Relaxed structures: Pm-3m RuAl(100) on I-42m Cu2ZnSiTe4(001)

4 cells of RuAl(100) on 1 of Cu2ZnSiTe4(001), with [001] along [100]; the film is strained by −0.1% and −0.1% in the plane and +0.3% along its normal. The learned potential PET-MAD placed the film on the substrate, for up to three pairs of terminations. DFT then relaxed up to 6 Å on each side of the interface, with the rest of the substrate held and the rest of the film rigid, and the same atoms of each slab alone.

The interface (16 Al, 8 Cu, 16 Ru, 4 Si, 16 Te and 4 Zn atoms), relaxed in r2SCAN+rVV10:
64
Lattice="5.952 0 0 0 5.952 0 0 0 46.08" pbc="T T F"
Cu 2.96 0.035 6.703
Te 4.754 1.608 6.839
Te 1.218 4.357 6.84
Zn 2.974 2.969 8.341
Si 5.948 5.951 8.413
Te 1.46 1.437 9.941
Te 4.487 4.514 9.938
Cu 2.976 0 11.368
Cu 0 2.976 11.368
Te 4.416 1.536 12.794
Te 1.536 4.416 12.794
Zn 0 0 14.33
Si 2.976 2.976 14.33
Te 1.536 1.536 15.866
Te 4.416 4.416 15.866
Cu 2.976 0 17.291
Cu 0 2.976 17.291
Te 4.512 1.44 18.716
Te 1.44 4.512 18.716
Si 0 0 20.252
Zn 2.976 2.976 20.252
Te 1.44 1.44 21.789
Te 4.512 4.512 21.789
Cu 2.976 0 23.214
Cu 0 2.976 23.214
Te 4.266 1.687 24.63
Te 1.615 4.337 24.61
Zn 5.925 0.03 25.621
Si 2.92 3.035 26.512
Te 1.412 1.239 27.601
Cu 4.582 1.373 27.582
Te 4.715 4.542 27.601
Ru 3.018 2.936 28.936
Ru 0.061 2.904 29.156
Ru 3.05 5.894 29.156
Ru 0.058 5.897 29.386
Al 4.474 1.481 30.616
Al 1.589 4.365 30.629
Al 1.592 1.468 30.722
Al 4.487 4.363 30.722
Ru 0.061 2.914 32.158
Ru 3.037 2.918 32.162
Ru 0.058 5.897 32.169
Ru 3.041 5.894 32.158
Al 1.548 4.407 33.647
Al 1.548 1.428 33.66
Al 4.523 1.432 33.653
Al 4.527 4.407 33.66
Ru 0.059 2.92 35.143
Ru 3.035 2.92 35.143
Ru 0.059 5.896 35.143
Ru 3.035 5.896 35.143
Al 1.548 1.432 36.594
Al 4.524 1.432 36.594
Al 1.548 4.408 36.594
Al 4.524 4.408 36.594
Ru 0.06 2.918 38.151
Ru 3.036 2.918 38.151
Ru 0.06 5.894 38.151
Ru 3.036 5.894 38.151
Al 1.548 1.433 39.419
Al 4.524 1.433 39.419
Al 1.548 4.409 39.419
Al 4.524 4.409 39.419

The strained slab of Pm-3m RuAl(100) alone (16 Al and 16 Ru atoms), relaxed in r2SCAN+rVV10:
32
Lattice="5.952 0 0 0 5.952 0 0 0 24" pbc="T T F"
Ru 3.258 0.163 6.926
Ru 2.814 2.696 6.927
Ru 0.282 3.139 6.927
Ru 5.791 5.672 6.926
Al 1.45 1.331 8.401
Al 4.623 1.527 8.4
Al 4.426 4.308 8.4
Al 1.647 4.504 8.4
Ru 3.002 2.883 9.835
Ru 0.095 2.952 9.835
Ru 0.026 5.859 9.835
Ru 3.071 5.928 9.835
Al 1.531 1.412 11.333
Al 4.542 1.447 11.333
Al 1.566 4.423 11.333
Al 4.506 4.387 11.333
Ru 0.06 2.917 12.805
Ru 3.036 2.917 12.805
Ru 0.06 5.894 12.805
Ru 3.036 5.894 12.805
Al 1.549 1.429 14.255
Al 4.525 1.429 14.255
Al 1.549 4.405 14.255
Al 4.525 4.405 14.255
Ru 0.061 2.916 15.812
Ru 3.037 2.916 15.812
Ru 0.061 5.892 15.812
Ru 3.037 5.892 15.812
Al 1.549 1.431 17.08
Al 4.525 1.431 17.08
Al 1.549 4.407 17.08
Al 4.525 4.407 17.08
